Relaxed point defects in AlInAs2 (I-42d)

Each is one defect in a periodic cell, named by the atoms that it adds and removes. Nearby atoms may have rearranged, and its site needn't be the most stable one. Unless it was free, the lattice is the bulk crystal's, which may come from another functional.

One interstitial H atom (Al12As24HIn12, charge +1), loosely relaxed in r2SCAN:
49
Lattice="2.9453 -8.8359 -5.8655 2.9453 8.8359 -5.8655 8.8359 -2.9453 5.8655" pbc="T T T"
Al 5.865 -2.956 -8.824
Al 5.78 3.024 -8.748
In 9.163 -0.283 -8.484
As 4.409 -4.267 -7.322
As 7.311 -1.659 -7.284
As 4.381 1.621 -7.32
In 5.938 -5.872 -5.884
Al 8.773 2.953 -5.851
In 5.809 5.878 -5.875
Al 8.819 -2.975 -5.834
In 5.865 0.028 -5.837
In 11.783 0.009 -5.809
As 4.015 -7.198 -4.559
As 7.495 -4.419 -4.36
As 13.379 -4.412 -4.4
As 4.246 -1.466 -4.394
As 10.131 -1.471 -4.391
As 7.495 1.475 -4.381
As 4.234 4.398 -4.392
H 4.659 -8.241 -3.694
Al 8.806 5.855 -2.966
Al 8.846 -5.889 -2.939
In 5.861 -2.928 -2.919
In 11.756 -2.944 -2.933
Al 2.914 -0.001 -2.94
Al 8.814 -0.003 -2.925
In 5.87 2.947 -2.921
In 11.728 2.961 -2.926
As 10.222 -10.43 -1.52
As 4.383 -4.556 -1.462
As 10.295 -4.565 -1.465
As 1.431 -1.305 -1.472
As 7.35 -1.322 -1.46
As 4.402 1.304 -1.468
As 10.284 1.319 -1.464
As 7.341 4.573 -1.462
As 7.378 -7.159 -1.42
Al 11.645 5.868 -0.097
Al 11.774 -5.873 -0.01
In 8.82 -2.946 0.003
Al 5.895 0.015 -0.01
Al 11.743 -0.006 0.001
In 8.817 2.943 -0.001
As 7.187 -4.425 1.45
As 4.575 -1.52 1.399
As 10.428 -7.303 1.472
As 10.436 -1.475 1.47
As 7.197 1.474 1.469
In 8.826 0.006 2.927

One interstitial H atom (Al12As24HIn12, charge -1), loosely relaxed in r2SCAN:
49
Lattice="2.9453 -8.8359 -5.8655 2.9453 8.8359 -5.8655 8.8359 -2.9453 5.8655" pbc="T T T"
Al 5.703 -3.234 -9.112
In 8.791 -0.063 -8.775
Al 5.85 2.924 -8.772
As 7.221 -1.719 -7.457
As 4.414 -4.292 -7.295
As 4.303 1.779 -7.232
Al 8.784 -2.892 -5.955
In 5.863 0.029 -5.996
Al 2.962 -2.93 -5.867
In 5.911 -5.892 -5.84
As 7.552 1.435 -4.474
As 4.272 -7.36 -4.385
As 7.563 -4.401 -4.429
As 13.4 -4.351 -4.423
As 10.151 -1.488 -4.429
As 4.292 -1.446 -4.422
As 4.541 4.431 -4.423
Al 8.864 -5.884 -2.958
In 5.933 -2.926 -2.984
Al 8.866 0.007 -2.978
In 11.833 -2.865 -2.902
Al 2.978 0.006 -2.944
In 6.01 2.897 -2.941
As 10.3 -10.462 -1.468
As 7.375 -7.222 -1.508
As 4.471 -4.567 -1.53
As 10.339 -4.557 -1.489
As 1.507 -1.306 -1.473
As 7.392 -1.296 -1.488
As 4.447 1.342 -1.479
As 10.278 1.4 -1.522
As 7.363 4.622 -1.503
In 3.077 -2.896 -0.061
In 8.834 -8.831 -0.004
Al 5.923 -5.887 -0.037
In 8.869 -2.928 -0.025
Al 0.021 0.02 -0.015
Al 5.933 0.041 -0.014
In 8.844 3.028 -0.021
Al 11.558 0.353 0.302
As 7.231 -4.401 1.435
As 7.254 1.508 1.447
H 10.685 1.505 1.448
As 10.477 -7.356 1.45
As 10.453 -1.485 1.5
As 4.624 -1.416 1.456
In 8.865 -5.867 2.904
Al 5.908 -2.931 2.901
In 8.838 0.003 2.949

One interstitial H atom (Al12As24HIn12, atomic moments summing to 0.5 μB), loosely relaxed in r2SCAN:
49
Lattice="2.9453 -8.8359 -5.8655 2.9453 8.8359 -5.8655 8.8359 -2.9453 5.8655" pbc="T T T"
Al 5.882 -2.922 -8.818
Al 5.8 3.014 -8.757
In 9.015 -0.218 -8.631
As 4.388 -4.217 -7.373
As 7.334 -1.696 -7.25
As 4.401 1.617 -7.303
In 5.885 -5.817 -5.92
Al 8.806 2.925 -5.857
In 5.845 5.885 -5.863
Al 8.817 -2.992 -5.809
In 5.885 -0.006 -5.836
In 11.781 -0.007 -5.804
As 3.923 -7.047 -4.685
As 13.398 -4.385 -4.403
As 4.24 -1.474 -4.382
As 10.136 -1.486 -4.369
As 7.499 1.47 -4.373
As 4.245 4.407 -4.382
As 7.492 -4.453 -4.348
H 4.898 -8.123 -3.875
Al 8.794 5.84 -2.961
Al 8.816 -5.93 -2.901
In 11.763 -2.952 -2.908
In 5.863 -2.949 -2.917
Al 2.908 -0.007 -2.923
Al 8.82 -0.006 -2.914
In 5.867 2.933 -2.904
In 11.735 2.962 -2.929
As 10.198 -10.445 -1.531
As 4.392 -4.578 -1.453
As 10.279 -4.575 -1.454
As 7.343 -1.32 -1.459
As 7.375 -7.227 -1.403
As 1.43 -1.304 -1.447
As 4.381 1.306 -1.444
As 10.291 1.315 -1.445
As 7.341 4.558 -1.443
Al 11.653 5.916 -0.096
Al 11.76 -5.885 0.003
In 8.802 -2.953 0.014
Al 5.878 -0.004 0.006
Al 11.755 -0.01 0.017
In 8.827 2.941 0.023
As 4.607 -1.551 1.424
As 10.425 -7.315 1.492
As 7.179 -4.439 1.467
As 10.43 -1.479 1.478
As 7.187 1.47 1.474
In 8.808 -0.001 2.938
